Relaxed point defects in TeO3 (Pnma)

Each is one defect in a periodic cell, named by the atoms that it adds and removes. Nearby atoms may have rearranged, and its site needn't be the most stable one. Unless it was free, the lattice is the bulk crystal's, which may come from another functional.

O in place of one Te atom (O49Te15, charge -4), loosely relaxed in r2SCAN+rVV10:
64
Lattice="0 0 9.9431 -5.1857 -7.2224 4.9715 5.1857 -7.2224 4.9715" pbc="T T T"
O 0.384 -1.998 1.72
O -1.528 -3.188 3.395
O 1.033 -3.262 4.094
O -2.671 -5.374 4.283
O 2.492 -5.423 4.382
Te -2.549 -3.604 4.936
Te 2.543 -7.235 4.999
Te -2.678 -7.163 5.104
O -0.924 -6.781 5.847
O -0.943 -4.052 5.895
O 3.97 -6.6 6.174
O 1.517 -6.767 6.546
O -3.609 -6.715 6.542
O 1.644 -4.063 6.594
O 0.168 -9.019 6.846
O 0.155 -1.797 6.835
O 4.347 -7.467 7.304
Te 0.017 -10.821 7.454
Te -0.069 -7.213 7.467
Te 0.024 -3.602 7.468
O 3.318 -7.839 8.113
O -0.153 -5.397 8.1
O -1.6 -10.397 8.346
O -1.653 -7.674 8.349
O -1.566 -3.138 8.377
O 1.015 -10.342 9.002
O 0.984 -3.163 9.049
O 0.902 -7.627 9.054
O -4.297 -7.724 9.155
O -2.742 -5.398 9.314
O 2.497 -5.368 9.254
Te -2.761 -7.257 9.899
Te 2.579 -7.173 9.913
Te -2.565 -3.63 9.947
Te -2.551 -10.826 9.972
O 2.795 -9.01 10.499
O -2.368 -9.057 10.601
O -0.936 -11.253 10.83
O -1.084 -6.839 10.832
O 4.155 -6.718 10.925
O -1.02 -4.185 10.857
O 1.664 -11.193 11.487
O 1.554 -6.855 11.489
O 1.719 -4.262 11.467
O -3.556 -6.745 11.614
O 0.145 -9.053 11.853
Te -0.094 -7.244 12.413
Te 0.1 -3.602 12.358
Te 0.03 -10.899 12.498
O -0.095 -5.421 13.002
O -0.084 -12.531 13.171
O -1.613 -10.269 13.35
O -1.661 -7.617 13.413
O 3.574 -7.648 13.373
O 1.103 -10.227 14
O -4.261 -7.657 14.029
O 0.963 -7.629 13.995
Te -2.552 -10.796 14.915
O -2.371 -9.035 15.548
O 2.796 -9.032 15.562
O -0.902 -11.253 15.794
O 1.63 -11.261 16.512
Te 0.008 -14.43 17.423
O -0.145 -12.612 18.053

O in place of one Te atom (O49Te15, charge +3, atomic moments summing to 2.6 μB), loosely relaxed in r2SCAN+rVV10:
64
Lattice="0 0 9.9431 -5.1857 -7.2224 4.9715 5.1857 -7.2224 4.9715" pbc="T T T"
O 0.266 -1.758 1.694
O -1.567 -3.164 3.398
O 1.032 -3.068 4.05
O -2.809 -5.459 4.417
O 2.471 -5.436 4.371
Te 2.507 -7.244 4.987
Te -2.58 -3.63 4.991
O -1.081 -6.751 5.943
O -0.957 -4.057 5.884
O 4.152 -6.855 6.123
O 1.545 -6.744 6.547
O 1.617 -4.049 6.564
O -3.744 -7.044 6.693
O 0.113 -9.017 6.857
O 0.13 -1.806 6.861
O -4.116 -8.101 7.414
O 3.905 -6.583 7.436
Te 0.011 -10.845 7.474
Te -0.035 -7.226 7.482
Te 0 -3.623 7.484
O -0.15 -5.438 8.12
O 3.524 -7.711 8.161
O -1.58 -10.386 8.422
O -1.665 -7.706 8.435
O -1.611 -3.177 8.394
O 1.005 -10.403 9.045
O 0.971 -7.691 9.065
O 0.997 -3.187 9.054
O -2.689 -5.443 9.338
O 2.47 -5.45 9.305
Te -2.568 -10.844 9.978
Te 2.541 -7.21 10.019
Te -2.405 -7.163 10.09
O 2.786 -9.016 10.524
O -2.515 -8.979 10.611
O 4.24 -6.835 10.78
O -0.98 -11.325 10.933
O -0.827 -6.668 10.896
O -0.925 -3.991 10.872
O 1.626 -11.286 11.545
O -3.623 -6.737 11.452
O 1.65 -4.091 11.545
O 1.684 -6.77 11.64
O 0.157 -8.992 11.783
Te 5.154 -7.24 12.437
Te 0.033 -10.776 12.473
Te 0.053 -7.227 12.491
Te 0.045 -3.689 12.48
O -0.109 -5.447 13.16
O -1.612 -10.334 13.346
O -1.631 -7.655 13.257
O 0.08 -12.48 13.369
O 3.588 -7.69 13.438
O 1.033 -10.304 14.043
O -4.224 -7.679 14.027
O 0.902 -7.72 14.09
Te -2.568 -7.28 14.846
Te -2.567 -10.851 14.912
Te 2.609 -10.805 14.958
O -2.421 -9.039 15.546
O 2.745 -9.007 15.605
O -0.972 -11.296 15.844
O 1.639 -11.283 16.524
O -0.154 -12.667 18.017

O in place of one Te atom (O49Te15, charge +1, atomic moments summing to 0.9 μB), loosely relaxed in r2SCAN+rVV10:
64
Lattice="0 0 9.9431 -5.1857 -7.2224 4.9715 5.1857 -7.2224 4.9715" pbc="T T T"
O 0.172 -1.81 1.805
O -1.569 -3.209 3.406
O 1.038 -3.079 4.057
O -2.811 -5.452 4.418
O 2.481 -5.415 4.373
Te -2.583 -3.635 4.981
Te 2.554 -7.207 5.056
O -1.054 -6.751 5.945
O -0.953 -4.054 5.887
O 4.032 -6.588 6.187
O -3.776 -7.102 6.643
O 1.54 -6.72 6.591
O 1.628 -4.028 6.569
O 0.112 -1.806 6.84
O 0.132 -9.011 6.861
O -3.857 -8.238 7.376
Te 0.005 -10.836 7.462
Te -0.039 -7.214 7.484
Te 0.001 -3.616 7.48
O 4.304 -7.01 7.55
O -0.157 -5.417 8.124
O 3.35 -7.793 8.192
O -1.595 -10.372 8.389
O -1.669 -7.677 8.43
O -1.608 -3.158 8.387
O 1.007 -10.391 9.019
O 0.869 -7.662 9.113
O 0.989 -3.181 9.05
O -2.678 -5.418 9.329
O 2.47 -5.445 9.279
Te -2.568 -10.827 9.968
Te 2.523 -7.224 9.964
Te -2.432 -7.145 10.074
O 2.742 -9.032 10.529
O -2.533 -8.962 10.592
O 4.212 -6.845 10.777
O -0.951 -11.219 10.866
O -0.879 -6.681 10.938
O -0.951 -4.019 10.862
O -3.668 -6.718 11.423
O 1.623 -11.299 11.528
O 1.665 -4.123 11.519
O 1.663 -6.796 11.603
O 0.149 -9.006 11.837
Te 5.126 -7.238 12.43
Te 0.06 -3.638 12.443
Te 0.025 -10.832 12.491
Te 0.052 -7.234 12.523
O -0.087 -5.419 13.124
O 0.029 -12.496 13.32
O -1.626 -10.327 13.33
O -1.635 -7.614 13.309
O 3.56 -7.665 13.431
O 1.059 -10.239 14.027
O -4.235 -7.677 13.988
O 0.937 -7.658 14.134
Te -2.564 -10.861 14.896
Te -2.611 -7.278 14.911
Te 2.612 -10.78 14.954
O -2.355 -9.072 15.494
O 2.793 -8.989 15.627
O -0.947 -11.299 15.819
O 1.636 -11.268 16.514
O -0.163 -12.654 18.007

O in place of one Te atom (O49Te15, charge -1, atomic moments summing to 0.8 μB), loosely relaxed in r2SCAN+rVV10:
64
Lattice="0 0 9.9431 -5.1857 -7.2224 4.9715 5.1857 -7.2224 4.9715" pbc="T T T"
O 0.197 -1.902 1.729
O -1.59 -3.169 3.399
O 0.993 -3.218 4.083
O -2.74 -5.391 4.369
O 2.5 -5.437 4.37
Te -2.629 -7.191 5.088
O -0.906 -6.791 5.842
O -0.986 -4.048 5.901
O 4.103 -6.741 6.077
O 1.579 -6.754 6.531
O -3.536 -6.697 6.641
O 1.614 -4.07 6.573
O 0.177 -9.03 6.833
O 0.15 -1.805 6.844
O 4.402 -7.316 7.414
Te -0.003 -7.215 7.449
Te 0.006 -10.826 7.456
Te 0.003 -3.611 7.471
O 3.346 -7.779 8.11
O -0.139 -5.412 8.095
O -1.603 -10.408 8.375
O -1.533 -7.71 8.384
O -1.594 -3.147 8.385
O -4.068 -7.711 8.83
O 0.98 -10.375 9.036
O 0.978 -7.655 9.042
O 0.98 -3.162 9.048
O -2.728 -5.413 9.307
O 2.495 -5.39 9.276
Te 2.601 -10.819 9.938
Te -2.643 -7.259 9.884
Te -2.586 -10.839 9.964
Te 2.566 -7.171 9.959
Te -2.573 -3.643 9.956
O 2.78 -8.993 10.512
O -2.421 -9.062 10.603
O -1.031 -6.801 10.847
O 4.214 -6.786 10.822
O -0.98 -11.314 10.895
O -1.003 -4.157 10.868
O 1.62 -11.196 11.525
O -3.593 -6.781 11.501
O 1.582 -6.777 11.528
O 1.64 -4.13 11.497
O 0.132 -8.997 11.806
Te -0.002 -10.784 12.445
Te -5.165 -7.221 12.44
Te -0.068 -7.201 12.441
Te 0.027 -3.603 12.408
O -0.129 -5.406 13.067
O -0.031 -12.53 13.214
O -1.623 -10.293 13.352
O 3.587 -7.66 13.358
O -1.654 -7.622 13.389
O 1.008 -10.354 14.024
O 0.972 -7.682 13.99
O -4.223 -7.636 14.04
Te -2.579 -10.802 14.92
Te 2.559 -7.254 14.92
O 2.736 -9.048 15.55
O -2.448 -9.03 15.584
O -0.963 -11.272 15.817
O 1.614 -11.296 16.503
O -0.151 -12.636 18.018

O in place of one Te atom (O49Te15, charge -3, atomic moments summing to 0.9 μB), loosely relaxed in r2SCAN+rVV10:
64
Lattice="0 0 9.9431 -5.1857 -7.2224 4.9715 5.1857 -7.2224 4.9715" pbc="T T T"
O 0.296 -1.935 1.745
O -1.547 -3.154 3.392
O 1.032 -3.254 4.078
O -2.676 -5.365 4.272
O 2.507 -5.439 4.391
Te -2.565 -3.603 4.938
Te -2.676 -7.154 5.097
O -0.914 -6.782 5.836
O -0.954 -4.04 5.881
O 4.045 -6.685 6.136
O -3.593 -6.704 6.546
O 1.553 -6.779 6.552
O 1.627 -4.075 6.578
O 0.166 -9.023 6.838
O 0.15 -1.8 6.828
Te 0.01 -10.823 7.45
O 4.425 -7.383 7.383
Te -0.058 -7.213 7.453
Te 0.014 -3.605 7.459
O 3.357 -7.809 8.143
O -0.149 -5.402 8.091
O -1.602 -10.407 8.352
O -1.618 -7.69 8.361
O -1.568 -3.138 8.381
O 1.002 -10.347 9.007
O 0.945 -7.631 9.041
O 0.982 -3.176 9.042
O -4.274 -7.736 9.136
O -2.721 -5.406 9.313
O 2.493 -5.392 9.265
Te -2.745 -7.267 9.896
Te 2.565 -7.172 9.939
Te -2.572 -3.639 9.943
Te -2.55 -10.835 9.974
O 2.793 -8.99 10.487
O -2.365 -9.07 10.606
O -1.076 -6.836 10.837
O -0.945 -11.294 10.853
O 4.159 -6.733 10.883
O -1.012 -4.166 10.865
O 1.668 -11.181 11.495
O 1.55 -6.819 11.502
O 1.672 -4.18 11.466
O -3.562 -6.748 11.597
O 0.145 -9.052 11.847
Te -5.175 -7.214 12.442
Te -0.1 -7.245 12.421
Te 0.062 -3.609 12.387
Te 0.032 -10.893 12.493
O -0.103 -5.423 13.022
O -0.049 -12.532 13.2
O -1.62 -10.284 13.339
O 3.569 -7.65 13.361
O -1.666 -7.63 13.415
O 1.09 -10.236 14.002
O -4.26 -7.653 14.024
O 0.959 -7.64 13.996
Te -2.556 -10.79 14.902
Te 2.542 -7.255 14.934
O -2.431 -9.034 15.558
O 2.793 -9.042 15.564
O -0.926 -11.257 15.794
O 1.625 -11.268 16.509
O -0.162 -12.62 18.029

Te in place of one O atom (O47Te17, charge +2), loosely relaxed in r2SCAN+rVV10:
64
Lattice="0 0 9.9431 -5.1857 -7.2224 4.9715 5.1857 -7.2224 4.9715" pbc="T T T"
O 0.207 -1.783 1.792
Te 0.013 -3.546 2.508
O -1.629 -3.065 3.351
O 0.993 -3.021 4.05
O -2.724 -5.316 4.241
O 2.417 -5.318 4.314
Te -2.758 -7.051 4.91
Te -2.511 -3.538 4.951
O -0.949 -6.958 5.83
O -0.927 -4.109 5.828
O 4.168 -6.809 5.856
O -3.559 -6.751 6.562
O 1.654 -4.005 6.588
O 1.585 -6.707 6.673
O 0.194 -1.796 6.725
O 0.161 -9.004 6.922
Te 5.162 -7.226 7.424
Te 0.006 -3.554 7.406
Te 0.067 -10.885 7.569
Te 0.04 -7.085 7.589
O -0.199 -5.311 8.153
O 3.57 -7.703 8.32
O -1.601 -7.621 8.348
O -1.577 -3.118 8.347
O -1.552 -10.33 8.355
O -4.2 -7.634 9.006
O 0.987 -3.074 9.007
O 1.007 -10.339 9.101
O 0.988 -7.677 9.113
O 2.517 -5.42 9.157
O -2.731 -5.413 9.321
Te -2.605 -10.802 9.913
Te -2.595 -7.222 9.947
Te 2.667 -7.223 9.902
Te 2.466 -3.728 9.912
Te -2.484 -3.647 9.968
O -2.39 -9.018 10.56
O 2.796 -8.994 10.618
O 4.286 -6.666 10.731
O -1.015 -11.386 10.811
O -0.973 -6.756 10.84
O -0.871 -4.091 10.843
O 1.72 -6.593 11.375
O 1.732 -11.368 11.463
O -3.536 -6.794 11.557
O 1.685 -4.017 11.566
O 0.148 -9.141 11.758
Te 0.085 -10.913 12.246
Te 5.161 -7.232 12.347
Te 0.131 -7.11 12.34
O -0.125 -12.636 13.016
O -0.135 -5.299 13.059
O 3.584 -7.661 13.209
O -1.46 -10.318 13.456
O -1.675 -7.696 13.461
O 1.078 -10.446 13.897
O -4.316 -7.63 14.019
Te -0.412 -8.992 14.823
Te 2.544 -7.214 14.857
O -2.352 -9.031 15.458
O 2.685 -9.146 15.605
O -0.893 -10.981 15.735
O 1.577 -11.343 16.478
O -0.198 -12.656 18.011

Te in place of one O atom (O47Te17, charge +4), loosely relaxed in r2SCAN+rVV10:
64
Lattice="0 0 9.9431 -5.1857 -7.2224 4.9715 5.1857 -7.2224 4.9715" pbc="T T T"
O 0.167 -1.802 1.761
Te 0.031 -3.559 2.504
O -1.6 -3.116 3.353
O 0.975 -3.079 4.065
O -2.714 -5.318 4.256
O 2.472 -5.317 4.314
Te -2.689 -7.048 4.937
Te -2.494 -3.541 4.967
O -0.927 -6.93 5.818
O 4.138 -6.797 5.804
O -0.928 -4.126 5.853
O -3.607 -6.732 6.531
O 1.567 -6.741 6.594
O 1.68 -4.003 6.596
O 0.185 -1.794 6.722
O 0.159 -9.016 6.96
Te 5.107 -7.24 7.377
Te 0.014 -3.553 7.413
Te 0.004 -0.013 7.388
Te 0.083 -10.905 7.616
Te 0.032 -7.078 7.582
O -0.168 -5.311 8.158
O 3.524 -7.702 8.312
O -1.636 -7.622 8.292
O -1.557 -10.343 8.354
O -1.574 -3.118 8.368
O -4.276 -7.663 8.973
O 0.98 -3.07 9.019
O 1.04 -10.311 9.112
O 0.963 -7.653 9.132
O 2.463 -5.428 9.229
O -2.746 -5.407 9.273
Te -2.6 -10.784 9.924
Te -2.676 -7.224 9.859
Te 2.651 -7.237 9.924
Te 2.464 -3.707 9.912
Te -2.474 -3.664 9.967
O -2.382 -8.987 10.537
O 2.814 -8.998 10.624
O -1.021 -6.721 10.719
O -0.942 -11.237 10.78
O 4.219 -6.637 10.802
O -0.869 -4.108 10.855
O 1.723 -11.297 11.504
O -3.55 -6.775 11.496
O 1.66 -6.692 11.498
O 1.693 -4.028 11.577
O 0.31 -8.986 12.022
Te -0.037 -7.1 12.218
Te 0.075 -10.924 12.296
O -0.2 -12.657 12.989
O -0.114 -5.396 13.073
O 3.626 -7.696 13.265
O -1.509 -7.644 13.388
O -1.445 -10.307 13.451
O 1.035 -10.537 13.949
O -4.175 -7.672 13.955
Te 2.524 -7.179 14.794
Te -0.295 -9.092 14.899
O -2.307 -8.998 15.407
O 2.534 -9.107 15.517
O -0.888 -10.968 15.752
O 1.593 -11.325 16.49
O -0.161 -12.676 18.057

Te in place of one O atom (O47Te17, charge +6), loosely relaxed in r2SCAN+rVV10:
64
Lattice="0 0 9.9431 -5.1857 -7.2224 4.9715 5.1857 -7.2224 4.9715" pbc="T T T"
O 0.159 -1.801 1.817
Te 0.011 -3.584 2.516
Te 0.016 -0.036 2.545
O -1.608 -3.126 3.369
O 0.953 -3.166 4.104
O 2.441 -5.45 4.324
O -2.742 -5.334 4.264
Te -2.724 -7.049 4.969
Te -2.52 -3.554 4.975
Te 2.569 -3.592 4.981
Te 2.802 -7.149 5.074
O -0.94 -6.959 5.818
O 4.38 -6.723 5.884
O -0.958 -4.15 5.872
O 1.509 -6.732 6.427
O -3.529 -6.768 6.633
O 1.674 -4.018 6.616
O 0.123 -1.792 6.758
O 0.125 -9.016 6.967
Te -0.005 -3.576 7.418
Te -0.008 -0.019 7.415
Te 0.057 -10.917 7.618
Te -0.015 -7.12 7.58
O -0.149 -5.352 8.143
O -1.66 -7.68 8.323
O 3.517 -7.667 8.298
O -1.618 -10.431 8.356
O -1.6 -3.133 8.366
O 0.957 -3.093 9.019
O 1.005 -10.328 9.118
O -4.304 -7.749 9.106
O 0.974 -7.676 9.092
O 2.443 -5.453 9.25
O -2.793 -5.441 9.268
Te 2.634 -7.256 9.938
Te -2.681 -7.25 9.894
Te -2.512 -3.693 9.933
Te 2.439 -3.728 9.923
O -2.372 -9.013 10.57
O 2.797 -9.011 10.631
O -1.029 -6.663 10.643
O -0.97 -11.296 10.799
O -0.911 -4.054 10.849
O 4.176 -6.641 10.862
O 1.686 -11.309 11.509
O -3.55 -6.776 11.534
O 1.622 -6.74 11.541
O 1.657 -4.061 11.58
O 0.311 -8.971 12.034
Te -0.117 -7.115 12.144
Te 0.051 -10.948 12.315
O -0.17 -12.665 13.073
O -0.14 -5.455 13.062
O -1.5 -7.66 13.396
O 3.552 -7.714 13.365
O -1.449 -10.314 13.463
O 1.025 -10.51 13.953
O -4.211 -7.7 13.991
Te -0.335 -9.076 14.893
O -2.324 -9.007 15.394
O 2.416 -8.983 15.429
O -0.898 -10.967 15.763
O 1.615 -11.236 16.497
O -0.158 -12.695 18.082

Te in place of one O atom (O47Te17, charge +8), loosely relaxed in r2SCAN+rVV10:
64
Lattice="0 0 9.9431 -5.1857 -7.2224 4.9715 5.1857 -7.2224 4.9715" pbc="T T T"
O 0.21 -1.762 1.838
Te -0.009 -3.554 2.521
O -1.654 -3.133 3.34
O 0.911 -3.15 4.113
O -2.715 -5.357 4.233
O 2.454 -5.423 4.293
Te -2.759 -7.03 5.003
Te -2.532 -3.548 4.969
Te 2.547 -3.548 4.954
Te 2.883 -7.096 5.066
O -0.85 -7.121 5.758
O 4.482 -6.673 5.861
O -0.994 -4.205 5.861
O 1.574 -6.672 6.427
O 1.658 -3.975 6.602
O -3.458 -6.698 6.678
O 0.12 -1.792 6.719
O 0.193 -9.052 6.806
Te -0.041 -3.567 7.383
Te -5.131 -7.198 7.525
Te 0.051 -10.964 7.608
Te 0.077 -7.096 7.572
O -0.157 -5.34 8.121
O -1.612 -10.403 8.309
O -1.592 -7.644 8.288
O 3.561 -7.65 8.265
O -1.659 -3.09 8.333
O 0.877 -3.092 9.022
O 0.99 -10.341 9.097
O -4.26 -7.688 9.101
O 1.028 -7.73 9.066
O 2.432 -5.494 9.184
O -2.791 -5.329 9.246
Te 2.7 -7.281 9.911
Te -2.632 -7.182 9.87
Te 2.318 -3.812 9.904
Te -2.486 -3.589 9.969
O -2.365 -8.972 10.515
O 2.842 -9.019 10.624
O -0.985 -6.601 10.631
O -1.021 -11.315 10.777
O 4.233 -6.622 10.82
O -0.9 -4.016 10.848
O 1.66 -11.275 11.522
O 1.725 -6.746 11.521
O -3.475 -6.785 11.551
O 1.631 -4.104 11.595
O 0.232 -8.978 11.718
Te -0.011 -7.113 12.078
Te -0.006 -10.859 12.249
Te -5.155 -7.247 12.344
O -0.148 -5.482 13.036
O -0.13 -12.556 13.098
O 3.608 -7.708 13.364
O -1.525 -10.278 13.481
O -1.186 -7.815 13.516
O -4.127 -7.749 13.935
O 0.92 -10.057 13.98
Te -0.562 -9.17 14.947
O -2.421 -9.022 15.437
O 2.542 -8.919 15.523
O -0.967 -10.996 15.732
O 1.56 -11.294 16.429
O -0.131 -12.725 18.097

Te in place of one O atom (O47Te17, charge +3, atomic moments summing to 0.9 μB), loosely relaxed in r2SCAN+rVV10:
64
Lattice="0 0 9.9431 -5.1857 -7.2224 4.9715 5.1857 -7.2224 4.9715" pbc="T T T"
O 0.198 -1.776 1.799
Te 0.004 -3.543 2.508
O -1.63 -3.055 3.354
O 0.989 -3.049 4.057
O -2.732 -5.316 4.236
O 2.438 -5.352 4.3
Te 2.637 -7.177 4.946
Te -2.748 -7.05 4.906
Te -2.52 -3.537 4.948
O -0.948 -6.961 5.822
O -0.938 -4.115 5.829
O 4.225 -6.782 5.869
O -3.538 -6.752 6.568
O 1.569 -6.727 6.581
O 1.651 -4.018 6.578
O 0.168 -1.791 6.73
O 0.143 -9.006 6.926
Te -0.001 -3.561 7.398
Te -5.17 -7.225 7.46
Te 0.058 -10.89 7.573
Te 0.028 -7.1 7.572
O -0.174 -5.326 8.135
O -1.579 -10.357 8.345
O 3.579 -7.684 8.312
O -1.587 -3.124 8.339
O -1.595 -7.636 8.364
O -4.185 -7.644 9.036
O 0.976 -3.078 8.996
O 0.997 -10.334 9.098
O 1.007 -7.675 9.075
O 2.511 -5.425 9.16
O -2.713 -5.423 9.323
Te -2.609 -10.798 9.918
Te 2.667 -7.226 9.9
Te -2.501 -3.65 9.943
Te 2.451 -3.732 9.907
Te -2.573 -7.224 9.969
O -2.389 -9.023 10.576
O 2.786 -8.994 10.615
O -1.006 -11.362 10.795
O 4.272 -6.663 10.758
O -0.895 -4.047 10.837
O -0.948 -6.76 10.858
O 1.714 -6.614 11.384
O 1.718 -11.355 11.462
O -3.531 -6.781 11.564
O 1.664 -4.024 11.559
O 0.151 -9.111 11.811
Te 0.076 -10.911 12.251
Te 5.17 -7.23 12.351
Te 0.141 -7.11 12.367
O -0.124 -12.633 13.023
O -0.151 -5.303 13.058
O 3.573 -7.678 13.246
O -1.646 -7.69 13.447
O -1.466 -10.325 13.454
O 1.064 -10.466 13.902
O -4.302 -7.646 14.011
Te -0.415 -9.017 14.83
O -2.358 -9.028 15.441
O 2.601 -9.084 15.536
O -0.901 -10.982 15.738
O 1.588 -11.299 16.477
O -0.189 -12.664 18.022

Te in place of one O atom (O47Te17, charge +5, atomic moments summing to 0.8 μB), loosely relaxed in r2SCAN+rVV10:
64
Lattice="0 0 9.9431 -5.1857 -7.2224 4.9715 5.1857 -7.2224 4.9715" pbc="T T T"
O 0.177 -1.788 1.826
Te -0.005 -3.563 2.525
O -1.63 -3.079 3.373
O 0.97 -3.119 4.09
O 2.417 -5.453 4.32
O -2.76 -5.322 4.257
Te -2.735 -7.056 4.936
Te -2.533 -3.55 4.969
Te 2.561 -3.593 4.977
Te 2.799 -7.153 5.069
O -0.948 -6.949 5.824
O -0.954 -4.135 5.849
O 4.364 -6.731 5.91
O 1.533 -6.754 6.447
O -3.508 -6.776 6.619
O 1.649 -4.034 6.603
O 0.115 -1.793 6.757
O 0.113 -9.022 6.949
Te -0.019 -3.575 7.407
Te -5.127 -7.246 7.532
Te 0.048 -10.914 7.61
Te -0.012 -7.118 7.563
O -0.14 -5.347 8.138
O 3.566 -7.666 8.312
O -1.623 -10.428 8.353
O -1.62 -7.675 8.371
O -1.615 -3.14 8.351
O 1.009 -7.684 9.039
O 0.948 -3.085 9.004
O 0.979 -10.332 9.123
O -4.224 -7.71 9.109
O 2.485 -5.443 9.207
O -2.731 -5.445 9.315
Te 2.644 -7.248 9.921
Te -2.514 -3.678 9.939
Te 2.422 -3.733 9.919
Te -2.607 -7.246 9.967
O -2.388 -9.035 10.599
O 2.766 -9.008 10.631
O -1.008 -11.361 10.798
O -0.969 -6.733 10.776
O 4.215 -6.664 10.829
O -0.914 -4.026 10.846
O 1.696 -11.352 11.491
O 1.658 -6.686 11.451
O -3.55 -6.77 11.563
O 1.639 -4.059 11.571
O 0.202 -9.078 11.895
Te 0.054 -10.942 12.279
Te 0.004 -7.128 12.298
Te 5.168 -7.241 12.38
O -0.13 -12.651 13.074
O -0.181 -5.364 13.071
O 3.523 -7.701 13.342
O -1.623 -7.658 13.407
O -1.463 -10.334 13.468
O 1.033 -10.505 13.945
O -4.282 -7.678 14.018
Te -0.384 -9.103 14.876
O -2.352 -9.027 15.424
O 2.467 -8.993 15.451
O -0.901 -10.976 15.757
O 1.608 -11.239 16.5
O -0.19 -12.691 18.066

Te in place of one O atom (O47Te17, charge +7, atomic moments summing to 0.9 μB), loosely relaxed in r2SCAN+rVV10:
64
Lattice="0 0 9.9431 -5.1857 -7.2224 4.9715 5.1857 -7.2224 4.9715" pbc="T T T"
O 0.183 -1.779 1.81
Te 0.009 -3.563 2.509
O -1.619 -3.118 3.347
O 0.945 -3.139 4.095
O -2.72 -5.334 4.24
O 2.448 -5.424 4.296
Te -2.725 -7.034 4.969
Te -2.513 -3.543 4.963
Te 2.835 -7.109 5.055
O -0.884 -7.014 5.772
O 4.425 -6.702 5.858
O -0.96 -4.162 5.857
O 1.548 -6.693 6.424
O -3.492 -6.74 6.637
O 1.68 -3.987 6.599
O 0.134 -1.782 6.731
O 0.141 -9.018 6.907
Te -0.009 -3.561 7.394
Te -5.149 -7.231 7.505
Te 0.065 -10.931 7.61
Te 0.033 -7.096 7.567
O -0.146 -5.334 8.126
O -1.609 -10.41 8.326
O 3.541 -7.657 8.273
O -1.627 -7.645 8.295
O -1.615 -3.106 8.341
O 0.938 -3.081 9.009
O 1.009 -10.322 9.102
O -4.283 -7.712 9.096
O 0.999 -7.684 9.077
O 2.45 -5.461 9.214
O -2.789 -5.384 9.245
Te -2.62 -10.784 9.927
Te 2.67 -7.258 9.916
Te -2.657 -7.214 9.872
Te 2.396 -3.756 9.91
Te -2.496 -3.641 9.933
O -2.345 -8.984 10.536
O 2.822 -9.006 10.619
O -1.009 -6.62 10.628
O -0.981 -11.292 10.77
O 4.206 -6.624 10.838
O -0.9 -4.017 10.833
O 1.684 -11.293 11.5
O -3.508 -6.772 11.534
O 1.672 -6.732 11.522
O 1.651 -4.071 11.578
O 0.32 -8.962 11.963
Te -0.066 -7.099 12.103
Te 0.035 -10.915 12.273
Te -5.171 -7.236 12.362
O -0.138 -5.452 13.04
O -0.155 -12.625 13.06
O -1.383 -7.71 13.433
O 3.583 -7.701 13.355
O -1.466 -10.293 13.46
O 0.982 -10.423 13.964
O -4.17 -7.71 13.963
Te -0.422 -9.122 14.91
O -2.344 -9.012 15.398
O 2.401 -8.934 15.409
O -0.919 -10.973 15.748
O 1.608 -11.235 16.469
O -0.137 -12.699 18.083
